Relaxed point defects in La2Si2O7 (P-1)

Each is one defect in a periodic cell, named by the atoms that it adds and removes. Nearby atoms may have rearranged, and its site needn't be the most stable one. Unless it was free, the lattice is the bulk crystal's, which may come from another functional.

Te in place of one Si atom (La16O56Si15Te, charge -1, atomic moments summing to 0.7 μB), loosely relaxed in r2SCAN:
88
Lattice="6.691 -6.8692 0.002 6.9499 6.8785 -0.0353 0.4012 1.5871 12.4097" pbc="T T T"
O 4.7 0.716 0.112
O 11.605 0.754 0.167
O 2.66 2.32 0.474
O 6.815 4.809 0.534
O 9.462 2.308 0.572
O 6.699 -2.016 0.686
Si 7.969 5.858 1.032
Si 3.901 1.64 1.245
Si 10.768 1.668 1.271
Te 7.603 -0.489 1.414
La 11.197 -1.605 1.578
La 4.434 -1.663 1.726
O 0.412 0.292 1.709
La 7.42 -4.194 1.94
La 7.432 2.832 1.893
O 4.901 2.715 1.968
O 4.796 -4.148 2.051
O 8.882 4.938 2.056
O 8.98 -2.117 2.165
O 5.959 -0.07 2.444
O 3.346 0.617 2.377
O 10.367 0.573 2.397
O 6.521 4.529 3.54
O 6.417 -2.589 3.723
O 8.946 -3.965 4.168
O 7.009 1.641 4.151
O 9.199 3.055 4.181
O 4.164 -1.288 4.318
O 11.031 -1.145 4.291
La 4.671 1.283 4.282
O 6.82 -5.557 4.355
La 8.621 -1.537 4.422
La 11.377 1.471 4.412
La 8.667 5.526 4.395
Si 5.518 4.746 4.799
Si 5.4 -2.169 4.903
Si 8.262 2.055 5.048
Si 8.089 -4.94 5.121
O 9.16 0.764 5.488
O 4.994 3.421 5.532
O 2.401 0.719 5.569
O 4.887 -3.417 5.774
O 6.349 -1.171 5.869
O 6.481 5.595 5.889
O 7.634 -4.12 6.499
O 7.77 2.793 6.459
O 9.213 4.986 6.737
O 9.106 -1.925 6.771
O 11.804 0.832 6.794
O 5.006 0.854 6.832
Si 6.074 6.462 7.244
Si 5.955 -0.394 7.284
Si 8.557 -3.217 7.547
Si 8.686 3.693 7.525
La 2.825 0.111 7.919
La 9.613 0.129 7.886
La 5.496 3.044 7.906
La 5.382 -3.924 8.08
O 7.235 0.118 8.106
O 3.069 2.737 8.117
O 9.875 2.77 8.119
O 7.351 6.996 8.057
O 5.051 -1.356 8.23
O 5.158 5.518 8.197
O 7.557 -2.92 8.792
O 7.666 3.97 8.76
O 10.572 0.978 9.867
O 3.636 0.995 9.97
O 5.113 3.543 10.228
O 4.95 -3.287 10.34
O 9.111 -1.12 10.348
O 9.232 5.689 10.385
La 6.719 5.935 10.403
La 6.604 -0.904 10.482
O 6.858 1.502 10.603
O 13.649 1.545 10.556
La 9.404 3.099 10.715
La 2.595 3.176 10.682
Si 3.263 -0.092 11.11
Si 10.144 -0.066 11.05
Si 5.991 -4.09 11.322
Si 6.093 2.751 11.269
O 11.444 -0.761 11.704
O 7.123 -3 11.79
O 4.58 -0.688 11.801
O 7.216 3.829 11.795
O 2.454 0.865 12.211
O 9.511 0.927 12.174

Te in place of one Si atom (La16O56Si15Te, charge +1, atomic moments summing to 0.9 μB), loosely relaxed in r2SCAN:
88
Lattice="6.691 -6.8692 0.002 6.9499 6.8785 -0.0353 0.4012 1.5871 12.4097" pbc="T T T"
O 11.697 0.72 0.216
O 4.859 0.688 0.254
O 2.675 2.237 0.54
O 9.46 2.23 0.527
O 6.649 -2.234 0.561
O 6.876 4.768 0.564
Te 7.807 -0.817 0.914
Si 8.056 5.781 1.054
Si 3.965 1.638 1.288
Si 10.764 1.633 1.253
La 11.399 -1.595 1.6
La 4.488 -1.663 1.766
La 7.342 -4.345 1.943
O 0.509 0.164 1.857
O 8.877 -1.94 1.974
La 7.456 2.719 1.972
O 4.907 2.757 2.01
O 9.009 4.864 2.038
O 4.756 -4.159 2.054
O 7.008 0.111 2.354
O 10.315 0.536 2.36
O 3.542 0.554 2.422
O 6.469 4.533 3.529
O 6.323 -2.44 3.633
O 8.85 -3.905 4.122
O 10.95 -1.165 4.225
O 9.021 3.01 4.153
O 6.7 -5.429 4.299
O 4.133 -1.214 4.311
O 6.792 1.624 4.316
La 8.501 -1.413 4.381
La 4.456 1.459 4.45
La 11.258 1.484 4.422
La 8.63 5.532 4.377
Si 5.465 4.789 4.791
Si 5.344 -2.124 4.898
Si 7.971 -4.867 5.1
Si 8.113 2.049 5.1
O 2.268 0.775 5.543
O 9.047 0.764 5.492
O 4.942 3.503 5.594
O 4.839 -3.408 5.718
O 6.435 5.67 5.833
O 6.305 -1.176 5.894
O 7.562 -4.072 6.496
O 7.719 2.81 6.517
O 9.026 -1.882 6.719
O 9.166 5.01 6.723
O 4.894 0.84 6.847
O 11.7 0.806 6.781
Si 6.004 6.458 7.231
Si 5.87 -0.395 7.296
Si 8.516 -3.172 7.529
Si 8.676 3.718 7.534
La 2.737 0.145 7.927
La 9.523 0.136 7.879
La 5.482 3.029 7.933
O 7.27 7.034 8.038
La 5.369 -3.989 8.057
O 7.117 0.177 8.142
O 3.034 2.783 8.099
O 9.873 2.787 8.107
O 5 -1.386 8.245
O 5.144 5.458 8.178
O 7.532 -2.885 8.794
O 7.696 3.986 8.808
O 10.744 0.916 9.768
O 3.673 1.007 9.968
O 9.141 -1.099 10.328
O 5.213 3.392 10.282
O 5.009 -3.314 10.367
La 6.534 -1.039 10.402
O 9.263 5.719 10.366
La 6.761 5.907 10.383
O 13.675 1.474 10.552
La 9.469 3.211 10.644
La 2.643 3.183 10.679
Si 10.292 -0.122 10.924
O 7.047 1.376 10.904
Si 3.289 -0.066 11.117
Si 6.044 -4.16 11.325
Si 6.207 2.692 11.361
O 11.494 -0.845 11.702
O 7.195 -3.09 11.783
O 4.574 -0.687 11.844
O 7.311 3.8 11.838
O 9.731 0.965 12.06
O 2.47 0.887 12.213

Mo in place of one La atom (La15MoO56Si16, charge +3), relaxed in r2SCAN:
88
Lattice="6.691 -6.8692 0.002 6.9499 6.8785 -0.0353 0.4012 1.5871 12.4097" pbc="T T T"
O 8.951 -0.833 0.071
O 11.741 0.709 0.217
O 4.689 0.795 0.228
O 6.891 4.702 0.464
O 9.516 2.103 0.613
O 2.649 2.419 0.64
O 6.853 -2.292 0.875
Si 8.07 5.695 0.986
Si 7.859 -1.081 1.261
Si 10.877 1.633 1.315
Si 3.92 1.739 1.366
La 4.599 -1.503 1.532
La 11.534 -1.581 1.608
O 7.02 0.179 1.715
La 7.27 -4.552 1.77
La 7.46 2.554 1.822
O 0.46 -0.027 1.915
O 9.108 4.804 1.894
O 4.839 -4.055 2.007
O 4.93 2.807 2.05
O 8.882 -1.614 2.532
O 10.732 0.524 2.496
O 3.496 0.643 2.495
O 6.56 4.542 3.551
O 4.461 -1.403 4.004
O 6.852 1.615 4.098
O 9.245 2.692 4.107
O 6.863 -5.117 4.18
O 7.071 -2.131 4.188
La 8.788 5.421 4.171
O 10.804 -1.657 4.293
O 9.129 -3.721 4.447
Mo 8.902 -1.738 4.419
La 4.634 1.319 4.541
La 11.449 1.603 4.457
Si 5.588 4.644 4.835
O 8.869 0.131 4.863
Si 8.223 1.702 4.878
Si 5.607 -1.982 4.987
Si 8.115 -4.86 5.135
O 2.303 0.663 5.377
O 5.163 -3.317 5.739
O 5.289 3.352 5.709
O 6.241 5.86 5.729
O 6.066 -0.763 5.95
O 8.831 -1.905 6.386
O 8.156 2.186 6.461
O 9.083 4.786 6.469
O 7.725 -4.291 6.627
O 11.507 0.877 6.81
O 4.644 0.938 7.055
Si 12.51 -0.375 7.207
Si 8.717 3.504 7.376
Si 8.483 -3.098 7.487
Si 5.678 -0.278 7.452
La 2.541 -0.027 7.885
O 7.13 6.996 7.984
La 5.396 -3.951 8.142
La 9.394 0.214 8.062
La 5.448 2.946 8.108
O 6.982 0.243 8.244
O 9.957 2.824 8.167
O 3.093 3.218 8.209
O 4.946 5.534 8.167
O 4.837 -1.355 8.308
O 7.64 3.877 8.537
O 7.434 -2.656 8.624
O 3.503 1.112 9.833
O 10.277 1.098 10.063
O 13.412 1.491 10.339
O 9.144 5.802 10.278
O 4.959 -3.21 10.415
O 9.035 -1.087 10.422
La 6.496 -0.98 10.448
O 5.177 3.612 10.37
La 6.606 5.911 10.366
La 2.71 3.308 10.689
La 9.446 3.32 10.673
O 6.739 1.392 10.762
Si 3.179 0.039 10.999
Si 10.018 -0.04 11.195
Si 5.98 -4.158 11.274
Si 6.127 2.727 11.383
O 7.214 -3.183 11.732
O 4.478 -0.58 11.722
O 11.39 -0.658 11.765
O 7.311 3.773 11.799
O 2.379 0.97 12.135

Mo in place of one La atom (La15MoO56Si16, charge +1, atomic moments summing to 1.8 μB), loosely relaxed in r2SCAN:
88
Lattice="6.691 -6.8692 0.002 6.9499 6.8785 -0.0353 0.4012 1.5871 12.4097" pbc="T T T"
O 11.635 0.747 0.144
O 4.712 0.78 0.196
O 6.907 4.697 0.527
O 9.485 2.237 0.557
O 2.625 2.374 0.556
O 6.84 -2.226 0.809
Si 8.054 5.744 1.03
Si 10.837 1.71 1.249
Si 7.925 -1.083 1.262
Si 3.908 1.741 1.293
La 4.62 -1.471 1.606
La 11.479 -1.526 1.631
O 7.115 0.213 1.703
O 0.388 0.103 1.783
La 7.309 -4.401 1.876
La 7.447 2.561 1.873
O 4.834 -4.025 1.972
O 4.9 2.815 1.999
O 9.075 4.906 2.009
O 8.934 -1.749 2.409
O 10.582 0.602 2.403
O 3.485 0.653 2.423
O 6.502 4.564 3.556
O 6.945 -2.296 4.021
O 4.459 -1.226 4.106
O 9.093 2.824 4.148
O 6.755 -5.309 4.191
O 6.792 1.548 4.165
O 9.039 -3.873 4.29
O 10.853 -1.356 4.311
La 8.766 5.36 4.315
Mo 8.869 -1.785 4.455
La 4.517 1.426 4.462
La 11.268 1.478 4.452
Si 5.517 4.736 4.832
Si 5.603 -2.047 4.924
Si 8.131 1.801 4.992
Si 8.02 -4.908 5.083
O 8.988 0.426 5.283
O 2.266 0.668 5.448
O 4.948 -3.373 5.57
O 5.089 3.441 5.661
O 6.381 5.76 5.812
O 6.242 -1.167 6.128
O 7.584 -4.233 6.533
O 8.936 -1.973 6.458
O 7.824 2.553 6.458
O 9.174 4.897 6.652
O 11.689 0.887 6.842
O 4.843 0.876 6.917
Si 5.947 6.48 7.246
Si 5.815 -0.333 7.436
Si 8.5 -3.2 7.454
Si 8.671 3.592 7.453
La 2.661 0.097 7.924
La 9.488 0.145 7.9
La 5.334 -3.79 7.981
La 5.491 2.97 8.014
O 9.896 2.73 8.07
O 3.05 2.87 8.083
O 5.001 5.505 8.139
O 7.244 6.926 8.076
O 7.116 0.21 8.216
O 4.912 -1.27 8.409
O 7.529 -2.769 8.673
O 7.669 3.915 8.696
O 3.582 1.063 9.922
O 10.305 1.028 9.994
O 4.972 -3.298 10.303
O 5.133 3.579 10.309
O 9.217 5.743 10.34
O 9.079 -1.171 10.433
La 6.682 5.907 10.425
La 6.561 -0.961 10.49
O 13.577 1.463 10.48
O 6.769 1.423 10.7
La 2.617 3.222 10.671
La 9.422 3.206 10.681
Si 3.242 -0.03 11.07
Si 10.047 -0.078 11.154
Si 5.988 -4.155 11.259
Si 6.109 2.733 11.327
O 7.156 -3.115 11.752
O 11.416 -0.652 11.78
O 4.556 -0.617 11.793
O 7.276 3.785 11.776
O 2.436 0.916 12.184
O 9.33 0.781 12.38

Mo in place of one La atom (La15MoO56Si16, charge -1, atomic moments summing to 3.6 μB), loosely relaxed in r2SCAN:
88
Lattice="6.691 -6.8692 0.002 6.9499 6.8785 -0.0353 0.4012 1.5871 12.4097" pbc="T T T"
O 11.637 0.745 0.144
O 4.753 0.734 0.156
O 9.484 2.263 0.526
O 6.808 -2.185 0.649
O 2.635 2.275 0.558
O 6.897 4.724 0.575
Si 7.925 -1.089 1.144
Si 8.062 5.761 1.068
Si 10.82 1.708 1.231
Si 3.945 1.673 1.268
La 11.441 -1.552 1.711
La 4.673 -1.538 1.686
O 7.165 0.203 1.692
O 0.453 0.152 1.814
La 7.461 2.557 1.918
La 7.362 -4.317 1.985
O 4.827 -4.054 1.97
O 4.922 2.763 1.977
O 9.072 4.905 2.036
O 8.946 -1.883 2.155
O 3.604 0.554 2.389
O 10.49 0.61 2.369
O 6.467 4.538 3.586
O 6.665 -2.414 3.758
O 8.939 -4.237 4.031
O 8.992 2.936 4.103
O 4.326 -1.239 4.189
O 6.656 -5.514 4.319
Mo 8.797 -1.758 4.31
O 10.939 -1.176 4.325
O 6.805 1.529 4.281
La 8.714 5.377 4.364
La 4.458 1.419 4.459
La 11.2 1.428 4.477
Si 5.526 -2.115 4.875
Si 5.476 4.776 4.859
Si 7.982 -5.029 5.073
Si 8.098 1.99 5.102
O 4.882 -3.409 5.605
O 2.251 0.602 5.568
O 4.951 3.471 5.629
O 9.126 0.885 5.67
O 6.439 5.657 5.902
O 6.263 -1.236 6.046
O 7.655 2.881 6.449
O 7.615 -4.18 6.453
O 9.017 -1.92 6.565
O 9.243 4.96 6.73
O 4.91 0.867 6.881
O 11.778 0.866 6.872
Si 6.026 6.469 7.288
Si 8.522 -3.18 7.43
Si 5.876 -0.367 7.358
Si 8.653 3.687 7.514
La 2.734 0.117 7.947
La 9.547 0.075 7.859
La 5.334 -3.8 7.955
La 5.478 3.019 7.982
O 9.839 2.745 8.084
O 3.037 2.82 8.087
O 7.316 6.937 8.116
O 7.163 0.179 8.151
O 5.094 5.508 8.212
O 4.967 -1.278 8.36
O 7.523 -2.84 8.678
O 7.674 3.986 8.781
O 10.409 1.009 9.957
O 3.625 1.056 9.974
O 4.961 -3.308 10.295
O 5.115 3.599 10.301
O 9.1 -1.174 10.424
O 9.248 5.737 10.373
La 6.572 -0.945 10.468
O 13.603 1.47 10.512
La 6.699 5.915 10.458
O 6.785 1.474 10.588
La 2.589 3.205 10.672
La 9.405 3.165 10.665
Si 10.073 -0.066 11.118
Si 3.267 -0.04 11.115
Si 5.989 -4.141 11.262
Si 6.111 2.744 11.285
O 7.147 -3.087 11.733
O 4.583 -0.626 11.827
O 11.397 -0.644 11.826
O 7.27 3.79 11.774
O 2.432 0.901 12.201
O 9.272 0.874 12.233

Mo in place of one La atom (La15MoO56Si16, charge -3, atomic moments summing to 1.8 μB), loosely relaxed in r2SCAN:
88
Lattice="6.691 -6.8692 0.002 6.9499 6.8785 -0.0353 0.4012 1.5871 12.4097" pbc="T T T"
O 11.582 0.724 0.092
O 4.76 0.64 0.157
O 2.652 2.228 0.528
O 9.448 2.27 0.47
O 6.782 -2.156 0.62
O 6.915 4.71 0.564
Si 8.059 5.756 1.066
Si 7.934 -1.111 1.157
Si 3.96 1.623 1.244
Si 10.755 1.66 1.186
O 7.226 0.195 1.733
La 4.645 -1.573 1.8
La 11.389 -1.625 1.839
O 0.478 0.166 1.807
La 7.302 -4.273 1.941
O 4.784 -4.12 1.902
La 7.469 2.562 1.941
O 5.007 2.692 1.859
O 8.936 -2.01 2.092
O 9.063 4.914 2.05
O 10.365 0.608 2.335
O 3.595 0.59 2.428
O 6.203 -2.488 3.514
O 6.443 4.53 3.617
O 8.71 -4.085 4.018
O 8.954 2.996 4.131
Mo 9.513 -2.134 4.222
O 4.157 -1.159 4.329
O 6.78 1.571 4.301
O 6.618 -5.548 4.351
La 11.174 1.547 4.429
La 8.586 5.483 4.38
La 4.424 1.704 4.458
O 11.133 -0.746 4.578
Si 5.402 -2.07 4.854
Si 5.327 4.733 4.852
Si 7.89 -4.968 5.106
Si 8.085 2.013 5.115
O 2.256 0.748 5.564
O 9.118 0.885 5.623
O 4.865 -3.346 5.705
O 6.345 -1.22 5.91
O 5.193 3.478 5.921
O 6.504 5.617 5.92
O 7.573 -4.103 6.477
O 7.715 2.835 6.516
O 9.25 -2.019 6.598
O 9.23 4.986 6.726
O 4.953 0.841 6.838
O 11.84 0.873 6.901
Si 5.948 -0.39 7.253
Si 6.102 6.451 7.267
Si 8.594 -3.205 7.451
Si 8.696 3.701 7.52
La 9.628 0.046 7.765
La 2.803 0.108 7.931
La 5.392 -3.839 7.968
O 7.226 0.155 8.072
O 3.031 2.692 8.097
O 9.908 2.79 8.083
La 5.568 2.923 8.071
O 7.392 6.962 8.097
O 5.058 -1.313 8.271
O 5.194 5.533 8.275
O 7.615 -2.809 8.697
O 7.735 3.981 8.814
O 10.352 0.994 9.929
O 3.679 1.022 9.987
O 4.967 -3.269 10.285
La 6.571 -0.935 10.445
O 5.069 3.615 10.362
O 9.269 5.725 10.377
O 9.079 -1.199 10.467
O 6.728 1.498 10.486
O 13.587 1.505 10.47
La 6.695 5.925 10.463
La 9.396 3.154 10.638
La 2.575 3.177 10.664
Si 3.291 -0.063 11.131
Si 10.061 -0.072 11.117
Si 5.965 -4.128 11.256
Si 6.085 2.727 11.294
O 7.129 -3.09 11.747
O 11.403 -0.628 11.793
O 7.261 3.749 11.768
O 4.598 -0.65 11.851
O 2.431 0.89 12.19
O 9.249 0.875 12.22

Mo in place of one La atom (La15MoO56Si16, charge -2, atomic moments summing to 2.8 μB), loosely relaxed in r2SCAN:
88
Lattice="6.691 -6.8692 0.002 6.9499 6.8785 -0.0353 0.4012 1.5871 12.4097" pbc="T T T"
O 4.77 0.655 0.148
O 11.632 0.666 0.109
O 2.655 2.249 0.524
O 9.467 2.166 0.507
O 6.922 4.72 0.56
O 6.818 -2.175 0.66
Si 8.085 5.753 1.06
Si 7.964 -1.124 1.186
Si 3.959 1.628 1.23
Si 10.802 1.598 1.207
La 11.418 -1.668 1.705
O 7.269 0.203 1.729
La 4.656 -1.585 1.772
O 0.52 0.164 1.808
O 4.793 -4.14 1.906
La 7.481 2.547 1.896
O 4.993 2.703 1.872
La 7.302 -4.302 1.95
O 9.075 4.889 2.039
O 8.955 -1.983 2.185
O 10.498 0.525 2.376
O 3.588 0.59 2.409
O 6.192 -2.474 3.513
O 6.376 4.685 3.58
O 8.701 -4.068 4.071
O 8.935 3.018 4.106
O 6.605 -5.553 4.343
Mo 9.381 -2.072 4.315
O 4.176 -1.091 4.338
O 6.757 1.612 4.268
La 4.415 1.617 4.431
La 8.624 5.496 4.362
La 11.171 1.557 4.46
O 10.999 -0.761 4.846
Si 5.398 -2.046 4.851
Si 5.383 4.865 4.882
Si 7.867 -4.982 5.124
Si 8.054 2.053 5.096
O 2.244 0.735 5.564
O 9.08 0.936 5.626
O 4.823 -3.32 5.68
O 5.029 3.549 5.781
O 6.341 -1.216 5.92
O 6.547 5.645 5.931
O 7.524 -4.147 6.506
O 7.647 2.901 6.473
O 9.148 -2.042 6.568
O 9.243 4.981 6.725
O 4.984 0.88 6.827
O 11.886 0.922 6.912
Si 5.964 -0.364 7.258
Si 6.12 6.488 7.28
Si 8.537 -3.225 7.461
Si 8.666 3.707 7.509
La 9.642 0.05 7.732
La 2.82 0.105 7.929
La 5.342 -3.784 7.963
La 5.514 3.014 8.005
O 7.25 0.151 8.077
O 3.014 2.712 8.093
O 9.854 2.757 8.061
O 7.417 6.933 8.126
O 5.175 5.546 8.23
O 5.052 -1.275 8.272
O 7.575 -2.815 8.708
O 7.705 3.988 8.8
O 10.337 0.968 9.924
O 3.687 1.003 9.977
O 4.946 -3.316 10.298
O 5.092 3.57 10.316
O 9.293 5.693 10.383
La 6.744 5.918 10.434
O 9.087 -1.237 10.467
La 6.599 -0.933 10.451
O 6.81 1.479 10.543
O 13.635 1.495 10.476
La 9.383 3.109 10.637
La 2.567 3.148 10.667
Si 3.313 -0.084 11.122
Si 10.076 -0.113 11.101
Si 5.98 -4.151 11.253
Si 6.106 2.719 11.28
O 7.123 -3.091 11.747
O 11.436 -0.675 11.75
O 4.621 -0.665 11.848
O 7.263 3.766 11.765
O 2.459 0.871 12.186
O 9.326 0.807 12.269

Mo in place of one La atom (La15MoO56Si16, atomic moments summing to 2.8 μB), loosely relaxed in r2SCAN:
88
Lattice="6.691 -6.8692 0.002 6.9499 6.8785 -0.0353 0.4012 1.5871 12.4097" pbc="T T T"
O 11.488 0.665 0.085
O 4.556 0.838 0.12
O 9.441 2.276 0.564
O 6.893 4.733 0.577
O 6.915 -2.449 0.656
O 2.406 2.235 0.683
Si 8.039 5.819 1.026
Si 7.922 -1.218 1.093
Si 10.786 1.679 1.213
Si 3.794 1.7 1.334
Mo 7.068 -4.516 1.362
O 6.99 -0.02 1.642
La 4.786 -1.523 1.749
La 11.45 -1.54 1.703
O 0.364 0.257 1.658
O 4.964 -4.144 1.783
La 7.422 2.585 1.885
O 4.824 2.796 1.968
O 9.049 5.016 2.023
O 9.05 -1.774 2.11
O 10.473 0.661 2.418
O 3.582 0.564 2.46
O 6.38 -2.332 3.635
O 6.532 4.503 3.555
O 9.093 2.97 4.102
O 6.909 1.487 4.184
O 6.792 -5.432 4.294
O 9.06 -3.884 4.316
O 4.212 -1.13 4.342
O 11.058 -1.131 4.289
La 8.745 5.483 4.344
La 8.596 -1.512 4.41
La 11.407 1.488 4.421
La 4.467 1.513 4.461
Si 5.565 4.799 4.833
Si 5.411 -2.064 4.899
Si 8.189 1.986 5.029
Si 8.056 -4.882 5.099
O 9.144 0.742 5.494
O 2.319 0.728 5.566
O 5.049 3.518 5.647
O 4.877 -3.362 5.682
O 6.386 -1.191 5.94
O 6.535 5.683 5.867
O 7.75 2.781 6.431
O 7.593 -4.105 6.517
O 9.244 4.952 6.719
O 9.084 -1.91 6.792
O 4.999 0.865 6.848
O 11.841 0.858 6.828
Si 5.97 -0.365 7.308
Si 6.116 6.479 7.262
Si 8.7 3.657 7.489
Si 8.545 -3.213 7.556
La 2.802 0.095 7.928
La 9.633 0.116 7.889
La 5.384 -3.859 8
La 5.519 3.019 7.969
O 7.237 0.161 8.145
O 3.066 2.743 8.126
O 9.892 2.725 8.066
O 7.395 6.954 8.099
O 5.19 5.525 8.201
O 5.069 -1.325 8.265
O 7.56 -2.936 8.828
O 7.711 3.93 8.763
O 3.675 0.994 9.972
O 10.431 1.005 9.967
O 4.93 -3.257 10.314
O 5.123 3.622 10.266
O 9.107 -1.206 10.388
La 6.562 -0.943 10.438
O 13.461 1.432 10.434
O 9.276 5.685 10.407
La 6.701 5.896 10.448
O 6.675 1.432 10.658
La 2.674 3.156 10.676
La 9.376 3.156 10.674
Si 3.284 -0.069 11.137
Si 10.056 -0.09 11.103
Si 5.875 -4.212 11.236
Si 6.037 2.742 11.316
O 7.088 -3.212 11.774
O 11.359 -0.684 11.833
O 7.224 3.75 11.821
O 4.597 -0.608 11.898
O 2.379 0.919 12.129
O 9.172 0.846 12.156

Mo in place of one La atom (La15MoO56Si16, charge +2, atomic moments summing to 0.9 μB), loosely relaxed in r2SCAN:
88
Lattice="6.691 -6.8692 0.002 6.9499 6.8785 -0.0353 0.4012 1.5871 12.4097" pbc="T T T"
O 8.964 -0.858 0.064
O 11.646 0.764 0.141
O 4.671 0.819 0.2
O 6.942 4.652 0.498
O 9.467 2.209 0.567
O 2.604 2.437 0.576
O 6.866 -2.266 0.89
Si 8.069 5.709 1.016
Si 10.832 1.712 1.25
Si 7.874 -1.056 1.27
Si 3.884 1.784 1.306
La 11.58 -1.491 1.611
La 4.602 -1.446 1.592
O 7.024 0.222 1.656
La 7.243 -4.499 1.806
O 0.321 0.016 1.782
La 7.438 2.565 1.86
O 4.816 -4.009 1.962
O 4.887 2.845 2.016
O 9.098 4.898 2.003
O 10.628 0.591 2.404
O 3.438 0.697 2.433
O 8.87 -1.538 2.582
O 6.548 4.554 3.56
O 6.98 -2.252 4.074
O 4.48 -1.209 4.096
O 6.794 1.522 4.138
O 9.128 2.744 4.137
O 6.789 -5.247 4.152
O 10.876 -1.397 4.295
La 8.8 5.346 4.312
O 9.071 -3.774 4.377
Mo 8.886 -1.756 4.444
La 11.307 1.476 4.446
La 4.531 1.426 4.464
Si 5.552 4.726 4.829
Si 5.605 -2.031 4.938
Si 8.147 1.723 4.95
Si 8.028 -4.876 5.086
O 8.955 0.277 5.133
O 2.269 0.694 5.425
O 4.949 -3.371 5.55
O 5.156 3.431 5.669
O 6.375 5.796 5.792
O 6.225 -1.175 6.165
O 8.924 -1.989 6.39
O 7.575 -4.231 6.541
O 7.921 2.412 6.456
O 9.169 4.848 6.622
O 11.658 0.893 6.841
O 4.828 0.875 6.919
Si 5.929 6.489 7.236
Si 8.488 -3.187 7.448
Si 8.685 3.54 7.433
Si 5.797 -0.325 7.459
La 2.645 0.079 7.921
La 5.329 -3.771 7.972
La 9.487 0.166 7.987
La 5.487 2.955 8.021
O 9.914 2.723 8.106
O 3.052 2.914 8.072
O 4.984 5.516 8.134
O 7.233 6.926 8.058
O 7.101 0.217 8.237
O 4.889 -1.258 8.431
O 7.525 -2.722 8.652
O 7.661 3.881 8.651
O 3.566 1.082 9.905
O 10.281 1.047 10.054
O 4.977 -3.289 10.293
O 5.145 3.573 10.303
O 9.206 5.761 10.322
O 9.085 -1.155 10.445
La 6.673 5.894 10.399
La 6.539 -0.974 10.477
O 13.552 1.442 10.465
La 2.647 3.241 10.668
La 9.433 3.249 10.671
O 6.752 1.388 10.765
Si 3.234 -0.012 11.054
Si 5.983 -4.166 11.237
Si 10.053 -0.083 11.198
Si 6.103 2.728 11.342
O 7.166 -3.136 11.73
O 11.437 -0.653 11.789
O 4.54 -0.612 11.783
O 7.28 3.776 11.769
O 2.438 0.931 12.185

V in place of one Si atom (La16O56Si15V, charge +1), loosely relaxed in r2SCAN:
88
Lattice="6.691 -6.8692 0.002 6.9499 6.8785 -0.0353 0.4012 1.5871 12.4097" pbc="T T T"
O 4.808 0.702 0.222
O 11.618 0.718 0.178
O 9.457 2.26 0.536
O 6.715 -2.222 0.592
O 2.645 2.258 0.558
O 6.919 4.708 0.555
V 7.934 -1.119 1.061
Si 8.069 5.758 1.054
Si 10.756 1.649 1.256
Si 3.956 1.667 1.281
La 4.541 -1.601 1.724
La 11.532 -1.549 1.684
O 0.421 0.105 1.842
O 7.202 0.116 1.916
La 7.479 2.661 1.919
La 7.327 -4.402 1.954
O 4.776 -4.147 2.034
O 4.93 2.767 1.991
O 9.05 4.881 2.037
O 8.963 -2.045 2.08
O 10.349 0.548 2.379
O 3.551 0.585 2.425
O 6.374 -2.383 3.587
O 6.501 4.502 3.576
O 9.025 2.961 4.133
O 8.887 -3.927 4.163
O 6.84 1.493 4.239
O 6.716 -5.419 4.286
O 4.174 -1.184 4.279
O 11.003 -1.161 4.268
La 11.268 1.486 4.439
La 8.681 5.481 4.386
La 8.561 -1.445 4.454
La 4.459 1.486 4.46
Si 5.509 4.781 4.844
Si 5.382 -2.103 4.853
Si 7.986 -4.891 5.116
Si 8.113 1.994 5.076
O 9.079 0.745 5.515
O 2.272 0.744 5.557
O 4.976 3.498 5.643
O 4.863 -3.388 5.661
O 6.336 -1.189 5.878
O 6.474 5.674 5.872
O 7.566 -4.08 6.501
O 7.697 2.795 6.469
O 9.061 -1.904 6.741
O 9.191 4.979 6.708
O 4.934 0.844 6.838
O 11.755 0.835 6.813
Si 5.911 -0.393 7.271
Si 6.044 6.472 7.264
Si 8.526 -3.192 7.54
Si 8.66 3.689 7.501
La 2.756 0.117 7.944
La 9.57 0.126 7.912
La 5.36 -3.911 8.031
La 5.485 3.001 8.016
O 7.184 0.135 8.094
O 3.036 2.753 8.104
O 9.861 2.76 8.066
O 7.315 7.008 8.085
O 5.022 -1.367 8.226
O 5.144 5.502 8.208
O 7.54 -2.891 8.799
O 7.681 3.981 8.771
O 10.573 1.024 9.891
O 3.672 1.025 9.973
O 4.987 -3.278 10.341
O 5.116 3.571 10.336
O 9.133 -1.116 10.367
La 6.54 -0.973 10.382
O 9.248 5.74 10.372
La 6.709 5.913 10.427
O 13.608 1.474 10.548
O 6.775 1.43 10.601
La 9.42 3.219 10.64
La 2.596 3.188 10.687
Si 10.159 -0.044 11.032
Si 3.283 -0.049 11.118
Si 5.994 -4.143 11.311
Si 6.122 2.711 11.307
O 7.15 -3.096 11.809
O 4.577 -0.665 11.846
O 11.413 -0.646 11.829
O 7.291 3.749 11.797
O 9.333 0.975 12.089
O 2.46 0.906 12.214
